Relaxed structures: Al0.9375Ga0.0625P0.6875Sb0.3125/GaAs0.1875P0.8125 on AlAs0.0625P0.9375(110)

Each layer is strained to the substrate's lattice, and an alloy is one quasirandom cell.

Bulk Al0.9375Ga0.0625P0.6875Sb0.3125, strained in its (110) plane (15 Al, 1 Ga, 11 P and 5 Sb atoms), relaxed in r2SCAN+rVV10:
32
Lattice="7.7442 0 0 0 10.952 0 0 0 8.2294" pbc="T T T"
Al 0 5.561 1.035
P 1.906 9.421 1.048
Al 3.888 10.678 1.039
P 1.918 4.249 1.081
P 5.83 4.203 1.051
Al 3.875 5.533 1.05
P 5.848 9.429 1.055
Al 7.737 10.821 1.153
Al 1.801 2.795 2.902
Al 5.809 8.084 2.945
Sb 3.89 1.342 3.036
P 7.728 1.351 3.012
P 0.008 6.815 3.047
P 3.868 6.817 3.049
Al 5.941 2.904 3.081
Al 1.937 8.157 3.076
Al 0.146 0.035 4.974
Sb 1.914 4.151 5.126
P 5.842 4.218 5.114
Ga 3.983 5.636 5.12
Al 7.628 5.702 5.144
P 1.88 9.409 5.117
Sb 5.829 9.455 5.133
Al 3.69 10.852 5.148
Sb 7.735 1.321 7.227
Al 5.83 3.037 7.191
P 0.006 6.811 7.247
P 3.867 6.82 7.236
Al 1.914 8.184 7.208
Sb 3.899 1.343 7.263
Al 1.934 2.939 7.409
Al 5.827 8.112 7.355

A superlattice of the two layers (30 Al, 6 As, 34 Ga, 48 P and 10 Sb atoms), relaxed in r2SCAN:
128
Lattice="7.7442 0 0 0 10.952 0 0 0 31.9409" pbc="T T T"
P 5.839 9.536 0.938
Al 3.878 10.815 0.871
P 1.915 4.138 0.953
Al 0.002 5.493 1.025
Al 7.739 10.941 1.033
P 5.834 4.117 1.074
Al 3.873 5.447 1.07
P 1.91 9.533 1.051
Al 5.807 8.13 2.819
Al 1.802 2.802 2.86
Sb 3.893 1.351 2.977
P 7.731 1.36 2.978
P 0.004 6.835 2.979
P 3.871 6.831 2.993
Al 1.939 8.189 3.026
Al 5.946 2.899 3.117
Al 0.149 0.022 4.915
Sb 1.91 4.191 5.062
P 5.841 4.255 5.1
Ga 3.982 5.673 5.078
Al 7.624 5.743 5.095
P 1.882 9.405 5.083
Sb 5.831 9.443 5.053
Al 3.694 10.842 5.079
Sb 7.734 1.332 7.155
Sb 3.899 1.352 7.192
Al 5.83 3.048 7.15
P 0.006 6.833 7.207
P 3.868 6.843 7.195
Al 1.915 8.199 7.175
Al 1.934 2.95 7.335
Al 5.827 8.132 7.301
P 5.828 4.213 9.23
P 1.92 4.251 9.245
Al 3.874 5.54 9.222
Al 0.001 5.564 9.211
P 1.909 9.452 9.228
P 5.842 9.454 9.231
Al 3.887 10.713 9.224
Al 7.734 10.841 9.316
Al 1.803 2.816 11.081
Al 5.81 8.094 11.117
Sb 3.888 1.357 11.248
P 7.73 1.371 11.171
P 0.01 6.828 11.214
P 3.866 6.832 11.211
Al 1.937 8.17 11.238
Al 5.942 2.917 11.252
Al 0.146 0.043 13.121
Sb 1.898 4.183 13.302
P 5.846 4.247 13.263
Ga 3.979 5.653 13.282
Al 7.619 5.749 13.331
P 1.873 9.414 13.278
Sb 5.844 9.451 13.315
Al 3.697 10.829 13.345
Al 5.816 3.04 15.311
Sb 7.722 1.322 15.369
P 3.875 6.868 15.373
P 7.733 6.867 15.439
Al 1.927 8.217 15.381
Sb 3.912 1.33 15.457
Al 1.942 2.904 15.545
Al 5.806 8.174 15.587
P 5.786 4.18 17.385
Ga 7.701 5.528 17.395
Ga 3.913 5.6 17.4
P 1.959 9.495 17.415
As 1.957 4.203 17.533
P 5.782 9.492 17.54
Ga 7.735 10.788 17.489
Ga 3.878 10.861 17.588
Ga 5.766 2.77 19.334
P 3.881 1.349 19.445
As 7.735 1.341 19.392
P 3.881 6.844 19.419
As 7.737 6.842 19.428
Ga 1.978 8.216 19.403
Ga 1.978 2.724 19.455
Ga 5.767 8.218 19.495
P 5.795 4.074 21.324
Ga 3.873 5.451 21.34
P 1.95 9.581 21.343
Ga 3.88 0 21.383
P 1.949 4.075 21.375
Ga 0 5.407 21.381
P 5.795 9.587 21.391
Ga 7.738 10.912 21.391
P 3.878 1.348 23.296
P 7.737 1.347 23.289
Ga 1.944 2.677 23.262
Ga 5.798 2.715 23.271
P 3.879 6.835 23.262
P 7.737 6.838 23.263
Ga 1.946 8.19 23.266
Ga 5.799 8.196 23.282
As 1.947 4.099 25.218
P 5.792 4.098 25.202
Ga 3.911 5.515 25.214
Ga 7.699 5.47 25.175
P 1.951 9.56 25.203
P 5.796 9.563 25.207
Ga 0.001 10.896 25.185
Ga 3.873 10.938 25.211
P 3.882 1.345 27.145
As 7.736 1.338 27.176
Ga 1.978 2.718 27.204
Ga 5.767 2.761 27.162
P 3.882 6.844 27.175
As 7.738 6.837 27.173
Ga 1.978 8.234 27.164
Ga 5.77 8.247 27.161
Ga 3.879 0.004 29.079
P 1.958 4.087 29.109
P 5.791 4.084 29.129
Ga 0.003 5.405 29.138
Ga 3.875 5.475 29.12
P 1.957 9.571 29.12
P 5.791 9.573 29.097
Ga 7.741 10.894 29.158
P 3.873 1.354 30.998
Ga 1.941 2.713 31.016
P 0.001 6.82 31.019
Ga 1.932 8.176 31.038
Ga 5.815 8.163 30.975
P 0.004 1.356 31.053
Ga 5.808 2.716 31.072
P 3.875 6.819 31.066
